Relaxed crystal structures

LiMnVO4 (I-4), relaxed in r2SCAN+U:
{"group": "I-4", "cell": {"a": 4.856, "c": 8.059}, "sites": [["V", "2a", 0, 0, 0], ["Mn", "2c", 0, 0.5, 0.25], ["Li", "2d", 0, 0.5, 0.75], ["O", "8g", 0.206, 0.1991, 0.1246]]}

MnCrO4 (I-4), relaxed in r2SCAN+U:
{"group": "I-4", "cell": {"a": 5.669, "c": 8.319}, "sites": [["Cr", "2a", 0, 0, 0], ["Mn", "2c", 0, 0.5, 0.25], ["O", "8g", 0.078, 0.2239, 0.1136]]}

MnV2O6 (P21/c), relaxed in r2SCAN+U:
{"group": "P2_1/n", "cell": {"a": 4.658, "b": 4.631, "c": 8.765, "beta": 89.37}, "sites": [["Mn", "2a", 0, 0, 0], ["V", "4e", 0.0027, 0.0669, 0.3331], ["O", "4e", 0.3268, 0.3037, -0.0032], ["O", "4e", 0.3009, 0.2871, 0.3211], ["O", "4e", 0.6895, 0.7057, 0.316]]}

Bi2MnO6 (P42/mnm), relaxed in r2SCAN+U:
{"group": "P4_2/mnm", "cell": {"a": 4.83, "c": 10.058}, "sites": [["Mn", "2a", 0, 0, 0], ["Bi", "4e", 0, 0, 0.3336], ["O", "4f", 0.2937, 0.2937, 0], ["O", "8j", 0.31, 0.31, 0.3377]]}

MnPd3O4 (P-43n), relaxed in r2SCAN+U:
{"group": "P-43n", "cell": {"a": 5.712}, "sites": [["Mn", "2a", 0, 0, 0], ["Pd", "6d", 0.25, 0, 0.5], ["O", "8e", 0.2185, 0.2185, 0.2185]]}

MnPd3O4 (Cmmm), relaxed in r2SCAN+U:
{"group": "Cmmm", "cell": {"a": 6.27, "b": 6.027, "c": 5.372}, "sites": [["Mn", "2a", 0, 0, 0], ["Pd", "2b", 0.5, 0, 0], ["Pd", "4f", 0.25, 0.25, 0.5], ["O", "8o", 0.2545, 0, 0.2463]]}

MnPd3O4 (Cmmm), relaxed in HSE06:
{"group": "Cmmm", "cell": {"a": 6.282, "b": 6.03, "c": 5.324}, "sites": [["Mn", "2a", 0, 0, 0], ["Pd", "2b", 0.5, 0, 0], ["Pd", "4f", 0.25, 0.25, 0.5], ["O", "8o", 0.2574, 0, 0.2472]]}

LiMnPd2O4 (Cccm), relaxed in r2SCAN+U:
{"group": "Cccm", "cell": {"a": 5.889, "b": 5.928, "c": 10.575}, "sites": [["Mn", "4a", 0, 0, 0.25], ["Pd", "4b", 0, 0.5, 0.25], ["Li", "4e", 0.25, 0.25, 0], ["Pd", "4f", 0.25, 0.75, 0], ["O", "16m", 0.2372, 1.0015, 0.1273]]}

LiMnPd3O5 (F222), relaxed in r2SCAN+U:
{"group": "F222", "cell": {"a": 5.927, "b": 5.969, "c": 53.205}, "sites": [["Li", "4a", 0, 0, 0], ["Pd", "4b", 0, 0, 0.5], ["Mn", "8h", 0.25, 0.25, 0.0494], ["Pd", "8h", 0.25, 0.25, 0.5496], ["Pd", "8g", 0, 0, 0.099], ["Li", "8g", 0, 0, 0.599], ["Mn", "8h", 0.25, 0.25, 0.1486], ["Pd", "8h", 0.25, 0.25, 0.6487], ["Pd", "8g", 0, 0, 0.2001], ["Pd", "8g", 0, 0, 0.7001], ["Li", "4c", 0.25, 0.25, 0.25], ["Pd", "4d", 0.25, 0.25, 0.75], ["O", "16k", 0.011, 0.249, 0.0252], ["O", "16k", 0.0135, 0.251, 0.0738], ["O", "16k", 0.0119, 0.2497, 0.1243], ["O", "16k", 0.0094, 0.2497, 0.1734], ["O", "16k", 0.0036, 0.25, 0.2251]]}

LiMnPd2O4 (Cccm), relaxed in HSE06:
{"group": "Cccm", "cell": {"a": 5.863, "b": 5.922, "c": 10.521}, "sites": [["Mn", "4a", 0, 0, 0.25], ["Pd", "4b", 0, 0.5, 0.25], ["Li", "4e", 0.25, 0.25, 0], ["Pd", "4f", 0.25, 0.75, 0], ["O", "16m", 0.237, -0.0005, 0.1282]]}
